Relaxed crystal structures

Zr2SiTe2 (R-3m), relaxed in r2SCAN+rVV10:
{"group": "R-3m", "cell": {"a": 3.868, "c": 29.613}, "sites": [["Zr", "6c", 0, 0, 0.3854], ["Si", "3a", 0, 0, 0], ["Te", "6c", 0, 0, 0.2193]]}

Hf2GeTe2 (R-3m), relaxed in r2SCAN+rVV10:
{"group": "R-3m", "cell": {"a": 3.876, "c": 29.562}, "sites": [["Hf", "6c", 0, 0, 0.3853], ["Ge", "3a", 0, 0, 0], ["Te", "6c", 0, 0, 0.2207]]}

Hf2SnTe2 (R-3m), relaxed in r2SCAN+rVV10:
{"group": "R-3m", "cell": {"a": 3.986, "c": 30.413}, "sites": [["Hf", "6c", 0, 0, 0.3909], ["Sn", "3a", 0, 0, 0], ["Te", "6c", 0, 0, 0.2194]]}

Zr2GeTe2 (R-3m), relaxed in r2SCAN+rVV10:
{"group": "R-3m", "cell": {"a": 3.899, "c": 29.668}, "sites": [["Zr", "6c", 0, 0, 0.3861], ["Ge", "3a", 0, 0, 0], ["Te", "6c", 0, 0, 0.2194]]}

Hf2GeTe2 (R3m), relaxed in r2SCAN+rVV10:
{"group": "R3m", "cell": {"a": 3.892, "c": 30.249}, "sites": [["Ge", "3a", 0, 0, 0], ["Hf", "3a", 0, 0, 0.3873], ["Hf", "3a", 0, 0, 0.2792], ["Te", "3a", 0, 0, 0.7788], ["Te", "3a", 0, 0, 0.5546]]}

Hf2GeTe2 (P-3m1), relaxed in r2SCAN+rVV10:
{"group": "P-3m1", "cell": {"a": 3.865, "c": 10.132}, "sites": [["Ge", "1a", 0, 0, 0], ["Hf", "2d", "1/3", "2/3", 0.1526], ["Te", "2d", "1/3", "2/3", 0.6696]]}

ScHfAsTe2 (R3m), relaxed in r2SCAN+rVV10:
{"group": "R3m", "cell": {"a": 3.914, "c": 29.503}, "sites": [["As", "3a", 0, 0, 0], ["Hf", "3a", 0, 0, 0.3848], ["Sc", "3a", 0, 0, 0.6107], ["Te", "3a", 0, 0, 0.7786], ["Te", "3a", 0, 0, 0.2198]]}
